Relaxed point defects in FeCo3B4 (Pm)

Each is one defect in a periodic cell, named by the atoms that it adds and removes. Nearby atoms may have rearranged, and its site needn't be the most stable one. Unless it was free, the lattice is the bulk crystal's, which may come from another functional.

Na in place of one Fe atom (B48Co36Fe11Na, net moment 9.8 μB), relaxed in r2SCAN:
96
Lattice="-7.7928 0 -5.1542 7.8948 0 -5.2442 -0.051 -9.0355 5.1992" pbc="T T T"
B 0.044 -1.546 -8.791
Co 1.048 -3.025 -7.823
Co -0.916 -4.525 -7.052
Co 2.987 -1.5 -7.1
Co -0.923 -1.529 -7.002
B 1.073 -4.518 -6.332
B -2.847 -1.513 -6.299
B 1.07 -1.513 -6.323
B 2.022 -3.012 -5.974
B -1.904 -3.023 -5.941
Fe 0.075 -6.033 -5.192
Fe -3.858 -3.011 -5.178
Fe 0.068 -3.026 -5.194
Fe 3.987 -3.006 -5.229
Co 1.979 -7.568 -4.471
Co 2.007 -4.517 -4.461
Co 1.996 -1.51 -4.455
Co 5.915 -1.462 -4.483
Co -1.929 -7.57 -4.438
Co -1.924 -4.519 -4.434
Co -5.865 -1.464 -4.426
Co -1.913 -1.512 -4.432
B -3.902 -4.515 -3.664
B 0.011 -4.524 -3.692
B 3.941 -4.517 -3.709
B -3.909 -1.503 -3.678
B 0.023 -1.506 -3.68
B 3.943 -1.504 -3.72
B -0.007 -7.486 -3.592
B 2.957 -6.017 -3.361
B 2.967 -3.019 -3.368
B 6.862 -3.017 -3.384
B -4.877 -6.014 -3.323
B -0.982 -6.016 -3.339
B -4.887 -3.016 -3.316
B -0.965 -3.014 -3.336
B -0.991 -9.034 -3.24
Co -2.929 -9.034 -2.577
Co 0.961 -9.034 -2.625
Co -2.923 -6.015 -2.598
Co 0.997 -6.008 -2.624
Co 4.907 -6.022 -2.645
Co -2.937 -3.011 -2.6
Co 0.999 -3.028 -2.631
Co 4.921 -3.017 -2.643
Co -4.854 -7.501 -1.857
Co 2.936 -7.532 -1.901
Co -0.967 -4.508 -1.852
Co 2.96 -4.519 -1.875
Co -0.975 -1.51 -1.868
Co 2.99 -1.532 -1.902
Co -0.974 -7.503 -1.803
Co -4.884 -4.513 -1.83
B -6.747 -7.467 -1.155
B 4.92 -7.511 -1.174
B 4.949 -4.526 -1.158
B 1.097 -1.565 -1.199
B -2.898 -7.52 -1.1
B 1.019 -7.519 -1.124
B -2.895 -4.507 -1.113
B 1.022 -4.514 -1.133
B -2.924 -1.522 -1.129
B 5.712 -9.034 -0.862
B -5.762 -9.034 -0.802
B 1.95 -9.034 -0.764
B 1.971 -6.02 -0.775
B 5.902 -6.036 -0.782
B 1.979 -3.03 -0.764
B -1.944 -9.034 -0.74
B -5.865 -6.003 -0.719
B -1.955 -6.01 -0.742
B -1.942 -2.996 -0.738
Fe -3.895 -9.034 0.01
Fe 0.013 -9.034 0.01
Fe 3.887 -9.034 -0.023
Fe -3.909 -6.022 0.021
Fe 0.017 -6.006 0.005
Fe 3.936 -6.026 -0.03
Fe 0.024 -3 0.007
Co 1.945 -7.522 0.744
Co 1.956 -4.516 0.738
Co -1.964 -7.521 0.767
Co -1.975 -4.513 0.765
B -3.96 -7.53 1.521
B -0.028 -7.526 1.519
B 3.892 -7.529 1.479
B -0.04 -4.508 1.507
B 2.912 -9.034 1.848
B -4.963 -9.034 1.871
B -1 -9.034 1.879
B -1.016 -6.018 1.864
Co -3.001 -9.034 2.548
Co 0.969 -9.034 2.611
Co 0.948 -6.005 2.568
Co -1.026 -7.522 3.331
Na -0.092 -9.034 5.13

Na in place of one Co atom (B48Co35Fe12Na, net moment 11.3 μB), relaxed in r2SCAN:
96
Lattice="-7.7928 0 -5.1542 7.8948 0 -5.2442 -0.051 -9.0355 5.1992" pbc="T T T"
B 0.073 -1.478 -8.895
B -0.939 -0.012 -8.519
Co 1.049 -2.99 -7.837
Co -0.909 -4.503 -7.068
Co -0.922 -1.505 -7.054
Co 3.014 -1.529 -7.063
B 1.051 -4.509 -6.352
B -2.845 -1.51 -6.311
B 1.072 -1.514 -6.332
B 2.011 -3.025 -5.966
B -5.849 -0.038 -6.042
B 2.027 -0.004 -5.974
B 5.939 -0.002 -5.983
B -1.896 -3.009 -5.947
Fe 0.034 -8.983 -5.215
Fe 0.034 -6.074 -5.217
Fe -3.859 -2.997 -5.173
Fe 0.072 -3.029 -5.202
Fe 3.985 -3.024 -5.218
Fe 0.072 -0.004 -5.213
Fe 3.981 -0.012 -5.224
Co 2.001 -4.592 -4.47
Co 2.002 -1.519 -4.469
Co 5.921 -1.505 -4.474
Co -1.981 -7.528 -4.442
Na 1.951 -7.528 -4.393
Co -1.923 -4.516 -4.429
Co -1.916 -1.516 -4.437
Co -5.843 -1.43 -4.425
B -3.909 -4.512 -3.662
B 0.022 -4.543 -3.696
B 3.957 -4.496 -3.71
B -3.888 -1.524 -3.665
B 0.021 -1.525 -3.705
B 3.935 -1.509 -3.707
B -0.165 -7.528 -3.616
B 2.955 -3.021 -3.369
B 6.884 -2.995 -3.381
B -0.957 -0.013 -3.357
B 2.955 -0.007 -3.368
B -4.889 -6.014 -3.323
B -0.99 -6.008 -3.32
B 3.056 -5.96 -3.26
B -4.889 -3.001 -3.324
B -0.96 -3.025 -3.336
B -4.788 -0.061 -3.215
Co 0.987 -0.02 -2.687
Co -2.95 -9.03 -2.58
Co 0.983 -9.034 -2.591
Co -2.95 -6.026 -2.58
Co 0.984 -6.022 -2.59
Co 4.961 -5.991 -2.614
Co -2.925 -3.018 -2.596
Co 0.998 -3.031 -2.638
Co 4.919 -3.003 -2.641
Co -2.884 -0.03 -2.57
Co 2.991 -7.528 -1.899
Co -0.973 -4.516 -1.855
Co 2.963 -4.492 -1.864
Co -0.96 -1.517 -1.869
Co 2.954 -1.522 -1.877
Co -4.922 -7.528 -1.811
Co -0.996 -7.528 -1.798
Co -4.89 -4.499 -1.832
B -6.872 -7.528 -1.206
B 4.952 -7.528 -1.164
B 1 -1.512 -1.153
B -2.933 -7.528 -1.086
B 1.036 -7.528 -1.149
B -2.897 -4.51 -1.111
B 1.022 -4.507 -1.132
B 4.956 -4.503 -1.144
B -2.888 -1.518 -1.099
B -5.9 -5.983 -0.843
B 1.976 -6.016 -0.774
B 5.888 -6.019 -0.785
B 1.96 -2.996 -0.767
B -1.961 -9.034 -0.738
B -1.961 -6.022 -0.738
B -1.947 -3.012 -0.748
Fe -3.917 -9.021 0.034
Fe -3.916 -6.035 0.034
Fe 0.02 -6.017 -0.013
Fe 3.93 -6.009 -0.025
Fe 0.021 -2.992 -0.003
Co 1.952 -7.528 0.723
Co 1.95 -4.501 0.731
Co -1.962 -7.528 0.764
Co -1.967 -4.505 0.762
B -0.023 -7.528 1.49
B 3.87 -7.528 1.487
B -0.03 -4.496 1.495
B -3.824 -7.528 1.605
B -1.009 -6.007 1.843
Co 0.936 -6.001 2.513
Co -1.025 -7.529 3.304

Na in place of one B atom (B47Co36Fe12Na, net moment 15.5 μB), relaxed in r2SCAN:
96
Lattice="-7.7928 0 -5.1542 7.8948 0 -5.2442 -0.051 -9.0355 5.1992" pbc="T T T"
B 0.047 -1.501 -8.887
Co 1.044 -2.956 -7.823
Co -0.903 -4.498 -7.06
Co -0.974 -1.557 -7.034
Co 3.06 -1.64 -6.96
B 1.064 -4.497 -6.362
B -2.862 -1.516 -6.308
B 1.082 -1.525 -6.294
B -1.894 -3.025 -5.945
B 2.013 -3.029 -5.929
Fe 0.096 -9.034 -5.157
Fe 0.032 -5.989 -5.228
Fe -3.828 -3.052 -5.19
Fe 0.077 -3.025 -5.188
Fe 4.002 -3.043 -5.189
Co 1.967 -7.272 -4.627
Co -5.877 -1.762 -4.582
Co 1.995 -4.57 -4.47
Co 2.009 -1.492 -4.45
Co 5.916 -1.512 -4.491
Co -1.928 -7.521 -4.446
Co -1.903 -4.525 -4.428
Co -1.902 -1.514 -4.445
B -0.004 -7.531 -3.688
B -3.901 -4.515 -3.656
B 0.025 -4.532 -3.683
B 3.943 -4.518 -3.701
B -3.787 -1.579 -3.661
B 0.026 -1.506 -3.685
B 3.936 -1.51 -3.7
Na 2.498 -9.034 -3.351
B 2.956 -3.023 -3.358
B 6.87 -3.005 -3.384
B -1.046 -9.034 -3.349
B 2.992 -6.051 -3.341
B -4.888 -6.01 -3.312
B -0.974 -6.028 -3.339
B -4.852 -2.982 -3.296
B -0.947 -3.023 -3.337
Co 4.961 -5.994 -2.651
Co -2.939 -9.034 -2.601
Co 0.993 -6.076 -2.624
Co -2.943 -6.008 -2.592
Co -2.883 -3.039 -2.606
Co 1.001 -3.025 -2.646
Co 4.901 -3.024 -2.637
Co 0.651 -9.034 -2.355
Co 2.956 -4.56 -1.886
Co -0.954 -4.535 -1.861
Co -0.949 -1.509 -1.857
Co 2.951 -1.499 -1.87
Co -4.893 -7.533 -1.825
Co -1.025 -7.476 -1.835
Co 3.009 -7.393 -1.761
Co -4.888 -4.472 -1.841
B -6.84 -7.528 -1.158
B 4.962 -7.529 -1.171
B 1.013 -4.536 -1.163
B 4.959 -4.52 -1.157
B 1.003 -1.505 -1.202
B -2.913 -7.517 -1.109
B 1.031 -7.507 -1.094
B -2.884 -4.513 -1.112
B -2.882 -1.503 -1.126
B 1.998 -3.063 -0.87
B -1.956 -9.034 -0.757
B 2.032 -9.034 -0.805
B 5.91 -9.034 -0.813
B -5.846 -5.97 -0.824
B 5.888 -6.018 -0.804
B -1.956 -3.015 -0.759
B -5.872 -9.034 -0.665
B -1.945 -6.008 -0.746
B 1.962 -6.004 -0.73
Fe -3.884 -9.034 0.016
Fe 0.007 -9.034 0.008
Fe 3.948 -9.034 -0.045
Fe -3.878 -5.98 0.009
Fe 0.026 -6.008 0.011
Fe 3.951 -5.989 0.01
Fe -0.018 -3.044 -0.028
Co 1.958 -7.54 0.749
Co 1.944 -4.462 0.73
Co -1.953 -7.519 0.754
Co -1.954 -4.508 0.771
B -3.839 -7.454 1.538
B -0.025 -7.527 1.515
B 3.885 -7.523 1.499
B -0.026 -4.5 1.517
B 2.912 -9.034 1.842
B -1.001 -9.034 1.875
B -0.998 -6.009 1.862
Co -2.941 -9.034 2.541
Co 0.956 -9.034 2.589
Co 0.95 -6.007 2.553
Co -1 -7.524 3.342
